Relaxed structures from a DFT study of these cases:
- a 2-atom Rh cluster on TiN(111), with a full layer of O in the places of the next N, and H on one O in three
- a single Rh adatom on TiN(111), with a full layer of O in the places of the next N, and H on one O in three
- a 3-atom Rh cluster on TiN(111), with a full layer of O in the places of the next N, and H on one O in three
- a 4-atom Rh cluster on TiN(111), with a full layer of O in the places of the next N, and H on one O in three
- a 5-atom Rh cluster on TiN(111), with a full layer of O in the places of the next N, and H on one O in three
- a 6-atom Rh cluster on TiN(111), with a full layer of O in the places of the next N, and H on one O in three

They can include metastable forms and reference structures, such as a clean host or a free molecule. Learned potentials proposed many of the starting structures, and made any amorphous part.

A slab (H4N36O24Rh6Ti48, net moment 8.2 μB), relaxed in r2SCAN+rVV10 with the first 48 atoms held:
118
Lattice="10.3475 0 0 -5.1737 8.9612 0 0 0 28.8" pbc="T T F"
O 4.307 1.491 2
O 9.481 1.491 2
O 1.72 2.984 2
O 6.894 2.984 2
O -0.866 4.478 2
O 4.307 4.478 2
O 1.72 5.971 2
O 6.894 5.971 2
O -0.866 7.465 2
O 4.307 7.465 2
O -3.454 8.958 2
O 1.72 8.958 2
Ti 0.858 1.491 2.95
Ti 6.032 1.491 2.95
Ti 3.445 2.984 2.95
Ti 8.618 2.984 2.95
Ti 0.858 4.478 2.95
Ti 6.032 4.478 2.95
Ti -1.729 5.971 2.95
Ti 3.445 5.971 2.95
Ti 0.858 7.465 2.95
Ti 6.031 7.465 2.95
Ti -1.729 8.958 2.95
Ti 3.445 8.958 2.95
N 2.583 1.491 4.17
N 7.756 1.491 4.17
N -0.004 2.984 4.17
N 5.17 2.984 4.17
N 2.583 4.478 4.17
N 7.756 4.478 4.17
N -0.004 5.971 4.17
N 5.17 5.971 4.17
N -2.591 7.465 4.17
N 2.583 7.465 4.17
N -0.004 8.958 4.17
N 5.17 8.958 4.17
Ti 4.307 1.491 5.389
Ti 9.481 1.491 5.389
Ti 1.72 2.984 5.389
Ti 6.894 2.984 5.389
Ti -0.866 4.478 5.389
Ti 4.307 4.478 5.389
Ti 1.72 5.971 5.389
Ti 6.894 5.971 5.389
Ti -0.866 7.465 5.389
Ti 4.307 7.465 5.389
Ti -3.454 8.958 5.389
Ti 1.72 8.958 5.389
N 0.856 1.492 6.617
N 6.032 1.496 6.615
N -1.725 2.986 6.615
N 3.448 2.984 6.617
N 0.857 4.476 6.613
N 6.031 4.475 6.615
N -1.731 5.978 6.613
N 3.444 5.974 6.617
N 0.863 7.469 6.614
N 6.036 7.465 6.616
N -1.731 8.957 6.616
N 3.446 8.957 6.614
Ti 5.17 0 7.838
Ti 2.58 1.493 7.838
Ti 7.757 1.489 7.834
Ti -2.585 4.483 7.842
Ti 2.586 4.476 7.841
Ti -0.007 5.974 7.831
Ti 5.167 5.972 7.837
Ti 0 2.985 7.857
Ti 5.167 2.99 7.864
Ti -2.593 7.471 7.862
Ti 2.587 7.47 7.853
Ti 5.175 8.952 7.85
N -0.861 1.501 9.072
N 4.313 1.497 9.067
N 1.709 2.98 9.068
N 6.889 2.98 9.066
N -0.869 4.469 9.062
N 4.315 4.471 9.067
N -3.447 5.983 9.07
N 1.719 5.987 9.059
N -0.876 7.464 9.069
N 4.298 7.47 9.07
N -3.445 8.948 9.072
N 1.731 8.948 9.073
Ti 3.483 0.053 10.245
Ti 0.889 1.424 10.248
Ti 3.391 2.983 10.231
Ti 0.861 4.543 10.218
Ti 6.076 4.529 10.243
Ti 3.482 5.932 10.218
Ti 8.663 0.068 10.265
Ti 6.075 1.423 10.263
Ti 8.54 2.989 10.263
Ti -1.688 5.904 10.258
Ti 0.78 7.471 10.26
Ti 5.968 7.472 10.25
O 5.172 0 11.271
O 7.759 1.49 11.27
O 5.195 2.967 11.331
O -2.588 4.482 11.271
O 2.539 4.506 11.26
O -0.003 5.977 11.27
O 5.186 5.968 11.346
O 5.17 8.954 11.275
O 2.579 1.473 11.352
O -0.002 2.981 11.385
O -2.587 7.461 11.393
O 2.584 7.465 11.387
H 5.08 3.037 12.333
H 0.07 2.981 12.351
H 2.634 7.404 12.354
H -2.585 7.458 12.357
Rh 3 2.142 13.296
Rh 2.441 4.585 13.33
Rh 4.829 5.348 13.32
Rh 4.891 3.189 14.585
Rh 2.459 3.14 15.453
Rh 3.679 5.295 15.473

A slab (H4N36O24Rh6Ti48, net moment 8.5 μB), relaxed in r2SCAN+rVV10 with the first 48 atoms held:
118
Lattice="10.3475 0 0 -5.1737 8.9612 0 0 0 28.8" pbc="T T F"
O 4.307 1.491 2
O 9.481 1.491 2
O 1.72 2.984 2
O 6.894 2.984 2
O -0.866 4.478 2
O 4.307 4.478 2
O 1.72 5.971 2
O 6.894 5.971 2
O -0.866 7.465 2
O 4.307 7.465 2
O -3.454 8.958 2
O 1.72 8.958 2
Ti 0.858 1.491 2.95
Ti 6.032 1.491 2.95
Ti 3.445 2.984 2.95
Ti 8.618 2.984 2.95
Ti 0.858 4.478 2.95
Ti 6.032 4.478 2.95
Ti -1.729 5.971 2.95
Ti 3.445 5.971 2.95
Ti 0.858 7.465 2.95
Ti 6.031 7.465 2.95
Ti -1.729 8.958 2.95
Ti 3.445 8.958 2.95
N 2.583 1.491 4.17
N 7.756 1.491 4.17
N -0.004 2.984 4.17
N 5.17 2.984 4.17
N 2.583 4.478 4.17
N 7.756 4.478 4.17
N -0.004 5.971 4.17
N 5.17 5.971 4.17
N -2.591 7.465 4.17
N 2.583 7.465 4.17
N -0.004 8.958 4.17
N 5.17 8.958 4.17
Ti 4.307 1.491 5.389
Ti 9.481 1.491 5.389
Ti 1.72 2.984 5.389
Ti 6.894 2.984 5.389
Ti -0.866 4.478 5.389
Ti 4.307 4.478 5.389
Ti 1.72 5.971 5.389
Ti 6.894 5.971 5.389
Ti -0.866 7.465 5.389
Ti 4.307 7.465 5.389
Ti -3.454 8.958 5.389
Ti 1.72 8.958 5.389
N 0.858 1.494 6.614
N 6.032 1.494 6.616
N 3.448 2.984 6.615
N 8.622 2.985 6.615
N 0.856 4.476 6.614
N 6.029 4.474 6.613
N -1.73 5.973 6.615
N 3.441 5.973 6.615
N 0.86 7.466 6.615
N 6.035 7.465 6.613
N -1.728 8.956 6.615
N 3.444 8.957 6.615
Ti 5.173 0.002 7.848
Ti 10.345 0 7.84
Ti 2.583 1.489 7.837
Ti 7.757 1.49 7.837
Ti 2.581 4.476 7.841
Ti 7.753 4.478 7.844
Ti -0.002 5.973 7.839
Ti 5.169 5.972 7.835
Ti -0.003 2.98 7.857
Ti 5.169 2.983 7.855
Ti -2.591 7.468 7.853
Ti 2.581 7.468 7.851
N -0.866 1.501 9.063
N 4.312 1.503 9.068
N 1.714 2.99 9.065
N 6.88 2.985 9.07
N -0.859 4.474 9.069
N 4.314 4.472 9.069
N -3.443 5.974 9.063
N 1.725 5.982 9.076
N -0.876 7.462 9.072
N 4.294 7.457 9.061
N -3.442 8.949 9.064
N 1.72 8.949 9.069
Ti 8.637 0.044 10.214
Ti 3.49 0.051 10.243
Ti 6.056 1.433 10.244
Ti 0.889 1.45 10.211
Ti 3.381 2.994 10.244
Ti 8.557 2.998 10.245
Ti 5.976 7.44 10.218
Ti 0.894 4.541 10.27
Ti 6.069 4.548 10.257
Ti -1.692 5.902 10.266
Ti 3.48 5.903 10.264
Ti 0.778 7.467 10.265
O 5.171 0 11.275
O 2.604 1.494 11.342
O 7.74 1.502 11.341
O -0.002 2.99 11.335
O 2.581 4.477 11.274
O 7.75 4.476 11.272
O -0.005 5.972 11.273
O 5.166 5.976 11.273
O 5.172 8.926 11.27
O 5.17 2.991 11.393
O -2.594 7.471 11.387
O 2.583 7.471 11.39
H 0 2.805 12.333
H 5.173 3.003 12.358
H -2.626 7.555 12.352
H 2.604 7.563 12.355
Rh -0.006 0.041 13.346
Rh 2.072 1.493 13.361
Rh 8.235 1.459 13.365
Rh -0.03 2.457 14.423
Rh 1.274 0.54 15.475
Rh 9.057 0.512 15.477

A slab (H4N36O24Rh6Ti48, net moment 8.3 μB), relaxed in r2SCAN+rVV10 with the first 48 atoms held:
118
Lattice="10.3475 0 0 -5.1737 8.9612 0 0 0 28.8" pbc="T T F"
O 4.307 1.491 2
O 9.481 1.491 2
O 1.72 2.984 2
O 6.894 2.984 2
O -0.866 4.478 2
O 4.307 4.478 2
O 1.72 5.971 2
O 6.894 5.971 2
O -0.866 7.465 2
O 4.307 7.465 2
O -3.454 8.958 2
O 1.72 8.958 2
Ti 0.858 1.491 2.95
Ti 6.032 1.491 2.95
Ti 3.445 2.984 2.95
Ti 8.618 2.984 2.95
Ti 0.858 4.478 2.95
Ti 6.032 4.478 2.95
Ti -1.729 5.971 2.95
Ti 3.445 5.971 2.95
Ti 0.858 7.465 2.95
Ti 6.031 7.465 2.95
Ti -1.729 8.958 2.95
Ti 3.445 8.958 2.95
N 2.583 1.491 4.17
N 7.756 1.491 4.17
N -0.004 2.984 4.17
N 5.17 2.984 4.17
N 2.583 4.478 4.17
N 7.756 4.478 4.17
N -0.004 5.971 4.17
N 5.17 5.971 4.17
N -2.591 7.465 4.17
N 2.583 7.465 4.17
N -0.004 8.958 4.17
N 5.17 8.958 4.17
Ti 4.307 1.491 5.389
Ti 9.481 1.491 5.389
Ti 1.72 2.984 5.389
Ti 6.894 2.984 5.389
Ti -0.866 4.478 5.389
Ti 4.307 4.478 5.389
Ti 1.72 5.971 5.389
Ti 6.894 5.971 5.389
Ti -0.866 7.465 5.389
Ti 4.307 7.465 5.389
Ti -3.454 8.958 5.389
Ti 1.72 8.958 5.389
N 0.856 1.491 6.615
N 6.031 1.494 6.613
N 3.447 2.983 6.615
N 8.621 2.985 6.613
N 0.857 4.475 6.613
N 6.03 4.475 6.615
N -1.731 5.976 6.612
N 3.444 5.973 6.614
N 0.861 7.467 6.614
N 6.034 7.463 6.616
N -1.731 8.956 6.615
N 3.446 8.957 6.614
Ti 5.169 -0.001 7.838
Ti 2.58 1.491 7.837
Ti 7.757 1.488 7.834
Ti -2.587 4.481 7.841
Ti 2.585 4.475 7.839
Ti -0.007 5.973 7.83
Ti 5.167 5.971 7.836
Ti 2.586 7.468 7.849
Ti 5.173 8.953 7.849
Ti -0.002 2.984 7.853
Ti 5.166 2.986 7.859
Ti -2.593 7.468 7.858
N -0.862 1.501 9.072
N 4.314 1.496 9.066
N 1.709 2.979 9.066
N 6.889 2.98 9.065
N -0.869 4.469 9.061
N 4.315 4.471 9.065
N -3.447 5.984 9.069
N 1.719 5.988 9.058
N -0.875 7.464 9.068
N 4.299 7.469 9.069
N -3.446 8.948 9.071
N 1.73 8.949 9.072
Ti 3.484 0.051 10.243
Ti 0.887 1.425 10.247
Ti 3.393 2.982 10.225
Ti 0.861 4.542 10.216
Ti 6.076 4.527 10.24
Ti 3.479 5.931 10.216
Ti 5.967 7.471 10.248
Ti 8.662 0.066 10.263
Ti 6.073 1.424 10.262
Ti 8.54 2.988 10.262
Ti -1.688 5.904 10.256
Ti 0.779 7.471 10.26
O 5.173 0.002 11.272
O 2.581 1.475 11.349
O 7.759 1.491 11.27
O 5.193 2.97 11.33
O -2.587 4.483 11.271
O 2.539 4.505 11.26
O -0.002 5.977 11.271
O 5.185 5.97 11.344
O 5.171 8.956 11.275
O 0 2.984 11.384
O -2.586 7.463 11.391
O 2.585 7.465 11.386
H 5.073 3.042 12.333
H 0.074 2.983 12.35
H 2.639 7.403 12.352
H -2.581 7.46 12.356
Rh 3.003 2.121 13.304
Rh 2.45 4.571 13.332
Rh 4.833 5.354 13.32
Rh 4.897 3.189 14.562
Rh 2.47 3.123 15.455
Rh 3.686 5.291 15.473

A slab (H4N36O24Rh6Ti48, net moment 2.3 μB), relaxed in r2SCAN+rVV10 with the first 48 atoms held:
118
Lattice="10.3475 0 0 -5.1737 8.9612 0 0 0 28.8" pbc="T T F"
O 4.307 1.491 2
O 9.481 1.491 2
O 1.72 2.984 2
O 6.894 2.984 2
O -0.866 4.478 2
O 4.307 4.478 2
O 1.72 5.971 2
O 6.894 5.971 2
O -0.866 7.465 2
O 4.307 7.465 2
O -3.454 8.958 2
O 1.72 8.958 2
Ti 0.858 1.491 2.95
Ti 6.032 1.491 2.95
Ti 3.445 2.984 2.95
Ti 8.618 2.984 2.95
Ti 0.858 4.478 2.95
Ti 6.032 4.478 2.95
Ti -1.729 5.971 2.95
Ti 3.445 5.971 2.95
Ti 0.858 7.465 2.95
Ti 6.031 7.465 2.95
Ti -1.729 8.958 2.95
Ti 3.445 8.958 2.95
N 2.583 1.491 4.17
N 7.756 1.491 4.17
N -0.004 2.984 4.17
N 5.17 2.984 4.17
N 2.583 4.478 4.17
N 7.756 4.478 4.17
N -0.004 5.971 4.17
N 5.17 5.971 4.17
N -2.591 7.465 4.17
N 2.583 7.465 4.17
N -0.004 8.958 4.17
N 5.17 8.958 4.17
Ti 4.307 1.491 5.389
Ti 9.481 1.491 5.389
Ti 1.72 2.984 5.389
Ti 6.894 2.984 5.389
Ti -0.866 4.478 5.389
Ti 4.307 4.478 5.389
Ti 1.72 5.971 5.389
Ti 6.894 5.971 5.389
Ti -0.866 7.465 5.389
Ti 4.307 7.465 5.389
Ti -3.454 8.958 5.389
Ti 1.72 8.958 5.389
N 0.857 1.481 6.604
N 6.045 1.496 6.596
N 3.453 2.998 6.597
N 8.622 2.98 6.616
N 0.849 4.476 6.612
N 6.04 4.488 6.619
N -1.735 5.97 6.618
N 3.442 5.973 6.618
N 0.85 7.457 6.606
N 6.031 7.459 6.619
N 3.446 8.943 6.611
N -1.732 8.956 6.609
Ti 5.188 0.014 7.787
Ti 2.586 1.524 7.792
Ti 7.766 1.474 7.826
Ti 0.008 2.959 7.823
Ti 5.177 2.971 7.804
Ti -2.575 4.47 7.845
Ti 2.571 4.469 7.824
Ti -0.015 5.961 7.841
Ti 5.161 5.969 7.84
Ti 2.554 7.457 7.839
Ti 5.167 8.958 7.836
Ti -2.599 7.453 7.854
N 4.337 1.543 9.008
N 1.696 2.985 9.042
N -0.852 7.448 9.047
N -3.471 8.946 9.033
N 1.73 8.941 9.048
N 9.481 1.471 9.063
N 6.877 2.979 9.055
N -0.89 4.491 9.094
N 4.309 4.474 9.057
N -3.445 5.982 9.113
N 1.712 5.972 9.05
N 4.336 7.451 9.103
Ti 3.494 0.105 10.107
Ti 0.91 1.435 10.207
Ti 6.083 1.423 10.232
Ti 8.572 2.921 10.208
Ti 3.361 2.999 10.221
Ti 0.87 4.517 10.223
Ti 6.054 4.517 10.272
Ti 3.356 5.969 10.307
Ti 0.839 7.478 10.265
Ti 3.446 8.939 10.302
Ti -1.785 5.954 10.483
Ti 6.034 7.39 10.496
O -2.474 7.699 11.131
O 2.604 1.505 11.24
O 7.756 1.461 11.247
O 2.566 4.457 11.248
O 2.563 7.454 11.246
O -0.01 0.025 11.342
O 5.139 0.015 11.293
O 7.781 4.276 11.332
O 4.998 5.875 11.31
O 5.148 2.945 11.363
O 0.002 2.957 11.374
O 0.025 5.944 11.352
H 0.008 2.918 12.337
H 5.152 2.939 12.328
Rh 6.773 5.734 12.431
Rh -1.469 8.522 12.877
Rh -1.187 6.129 13.101
Rh -4.179 8.092 13.071
H 4.902 7.487 13.986
H 4.454 0.008 14.183
Rh 5.79 6.195 14.795
Rh -2.472 7.335 14.803

A slab (H4N36O24Rh6Ti48, net moment 7.3 μB), relaxed in RPBE with the first 48 atoms held:
118
Lattice="10.3475 0 0 -5.1737 8.9612 0 0 0 28.8" pbc="T T F"
O 4.307 1.491 2
O 9.481 1.491 2
O 1.72 2.984 2
O 6.894 2.984 2
O -0.866 4.478 2
O 4.307 4.478 2
O 1.72 5.971 2
O 6.894 5.971 2
O -0.866 7.465 2
O 4.307 7.465 2
O -3.454 8.958 2
O 1.72 8.958 2
Ti 0.858 1.491 2.95
Ti 6.032 1.491 2.95
Ti 3.445 2.984 2.95
Ti 8.619 2.984 2.95
Ti 0.858 4.478 2.95
Ti 6.032 4.478 2.95
Ti -1.729 5.971 2.95
Ti 3.445 5.971 2.95
Ti 0.858 7.465 2.95
Ti 6.031 7.465 2.95
Ti -1.729 8.958 2.95
Ti 3.445 8.958 2.95
N 2.583 1.491 4.17
N 7.756 1.491 4.17
N -0.004 2.984 4.17
N 5.17 2.984 4.17
N 2.583 4.478 4.17
N 7.756 4.478 4.17
N -0.004 5.971 4.17
N 5.17 5.971 4.17
N -2.591 7.465 4.17
N 2.583 7.465 4.17
N -0.004 8.958 4.17
N 5.17 8.958 4.17
Ti 4.307 1.491 5.389
Ti 9.481 1.491 5.389
Ti 1.72 2.984 5.389
Ti 6.894 2.984 5.389
Ti -0.866 4.478 5.389
Ti 4.307 4.478 5.389
Ti 1.72 5.971 5.389
Ti 6.894 5.971 5.389
Ti -0.866 7.465 5.389
Ti 4.307 7.465 5.389
Ti -3.454 8.958 5.389
Ti 1.72 8.958 5.389
N 0.858 1.493 6.648
N 6.033 1.494 6.649
N 3.447 2.983 6.648
N 8.623 2.983 6.647
N 0.855 4.474 6.646
N 6.029 4.475 6.646
N -1.73 5.973 6.646
N 3.442 5.974 6.646
N 0.86 7.467 6.647
N 6.034 7.466 6.646
N -1.728 8.957 6.648
N 3.445 8.957 6.649
Ti 5.172 0.002 7.9
Ti 10.346 0 7.897
Ti 2.582 1.487 7.892
Ti 7.758 1.49 7.894
Ti -0.004 2.98 7.91
Ti 5.169 2.983 7.904
Ti 2.582 4.477 7.892
Ti 7.754 4.474 7.893
Ti -0.001 5.972 7.888
Ti 5.169 5.974 7.887
Ti -2.591 7.469 7.904
Ti 2.581 7.468 7.903
N -0.864 1.5 9.141
N 4.315 1.503 9.142
N 1.714 2.987 9.139
N 6.882 2.985 9.143
N -0.861 4.471 9.142
N 4.312 4.47 9.141
N -3.445 5.978 9.135
N 1.723 5.981 9.146
N -0.877 7.464 9.143
N 4.294 7.461 9.138
N -3.442 8.948 9.141
N 1.723 8.95 9.144
Ti 8.641 0.045 10.317
Ti 3.486 0.057 10.339
Ti 0.888 1.447 10.31
Ti 6.062 1.434 10.339
Ti 3.379 2.988 10.337
Ti 8.556 2.992 10.343
Ti 6.069 4.549 10.343
Ti 5.972 7.449 10.317
Ti 0.894 4.542 10.357
Ti -1.692 5.901 10.351
Ti 3.48 5.902 10.35
Ti 0.777 7.468 10.35
O 2.581 4.48 11.391
O 7.749 4.482 11.389
O -0.006 5.971 11.391
O 5.166 5.971 11.388
O 5.176 8.929 11.431
O -0.002 8.959 11.394
O 2.604 1.494 11.488
O 7.742 1.506 11.487
O -0.001 2.99 11.469
O 5.171 2.995 11.521
O -2.589 7.464 11.509
O 2.577 7.462 11.514
H 0.004 2.801 12.468
H 5.173 3.018 12.491
H -2.616 7.535 12.481
H 2.597 7.547 12.485
Rh -0.009 0.064 13.551
Rh 2.103 1.434 13.57
Rh 8.2 1.4 13.569
Rh -0.037 2.47 14.668
Rh 9.043 0.513 15.749
Rh 1.273 0.545 15.751

A slab (H4N36O24Rh6Ti48, net moment 5.5 μB), relaxed in PBEsol with the first 48 atoms held:
118
Lattice="10.3475 0 0 -5.1737 8.9612 0 0 0 28.8" pbc="T T F"
O 4.307 1.491 2
O 9.481 1.491 2
O 1.72 2.984 2
O 6.894 2.984 2
O -0.866 4.478 2
O 4.307 4.478 2
O 1.72 5.971 2
O 6.894 5.971 2
O -0.866 7.465 2
O 4.307 7.465 2
O -3.454 8.958 2
O 1.72 8.958 2
Ti 0.858 1.491 2.95
Ti 6.032 1.491 2.95
Ti 3.445 2.984 2.95
Ti 8.619 2.984 2.95
Ti 0.858 4.478 2.95
Ti 6.032 4.478 2.95
Ti -1.729 5.971 2.95
Ti 3.445 5.971 2.95
Ti 0.858 7.465 2.95
Ti 6.031 7.465 2.95
Ti -1.729 8.958 2.95
Ti 3.445 8.958 2.95
N 2.583 1.491 4.17
N 7.756 1.491 4.17
N -0.004 2.984 4.17
N 5.17 2.984 4.17
N 2.583 4.478 4.17
N 7.756 4.478 4.17
N -0.004 5.971 4.17
N 5.17 5.971 4.17
N -2.591 7.465 4.17
N 2.583 7.465 4.17
N -0.004 8.958 4.17
N 5.17 8.958 4.17
Ti 4.307 1.491 5.389
Ti 9.481 1.491 5.389
Ti 1.72 2.984 5.389
Ti 6.894 2.984 5.389
Ti -0.866 4.478 5.389
Ti 4.307 4.478 5.389
Ti 1.72 5.971 5.389
Ti 6.894 5.971 5.389
Ti -0.866 7.465 5.389
Ti 4.307 7.465 5.389
Ti -3.454 8.958 5.389
Ti 1.72 8.958 5.389
N 0.856 1.494 6.602
N 6.033 1.494 6.602
N 3.447 2.984 6.601
N 8.623 2.984 6.603
N 0.854 4.474 6.602
N 6.03 4.475 6.599
N -1.729 5.973 6.601
N 3.441 5.974 6.601
N 0.86 7.465 6.602
N 6.034 7.467 6.6
N -1.729 8.957 6.602
N 3.444 8.956 6.603
Ti 5.171 0 7.818
Ti 10.344 0.001 7.818
Ti 2.581 1.491 7.814
Ti 7.759 1.49 7.817
Ti -0.004 2.98 7.84
Ti 5.169 2.983 7.831
Ti 2.58 4.477 7.815
Ti 7.754 4.476 7.818
Ti -0.002 5.971 7.817
Ti 5.169 5.972 7.807
Ti -2.59 7.467 7.83
Ti 2.58 7.466 7.831
N -0.862 1.501 9.038
N 4.313 1.503 9.027
N 1.712 2.99 9.033
N 6.883 2.987 9.032
N -0.861 4.474 9.04
N 4.312 4.473 9.032
N -3.44 5.972 9.024
N 1.723 5.978 9.044
N -0.874 7.46 9.037
N 4.291 7.46 9.028
N 1.72 8.946 9.032
N -3.441 8.951 9.028
Ti 3.495 0.048 10.193
Ti 8.631 0.044 10.179
Ti 6.053 1.433 10.192
Ti 0.893 1.452 10.182
Ti 3.382 2.996 10.194
Ti 8.558 3.001 10.208
Ti 0.894 4.536 10.235
Ti 6.069 4.549 10.205
Ti -1.693 5.902 10.229
Ti 3.48 5.903 10.221
Ti 5.982 7.431 10.167
Ti 0.78 7.467 10.224
O 5.173 0 11.228
O 2.584 4.475 11.228
O 7.746 4.481 11.225
O -0.006 5.972 11.226
O 5.166 5.972 11.222
O 5.18 8.909 11.22
O 2.634 1.496 11.309
O 7.709 1.516 11.304
O -0.009 2.984 11.301
O 5.17 2.994 11.335
O -2.598 7.478 11.332
O 2.581 7.465 11.34
H -0.001 2.723 12.311
H 5.17 3.008 12.308
H -2.696 7.639 12.299
H 2.675 7.651 12.308
Rh 8.202 1.184 13.233
Rh 2.018 1.345 13.23
Rh 5.157 8.92 13.227
Rh -0.101 2.256 14.337
Rh 9.052 0.299 15.358
Rh 1.243 0.408 15.361
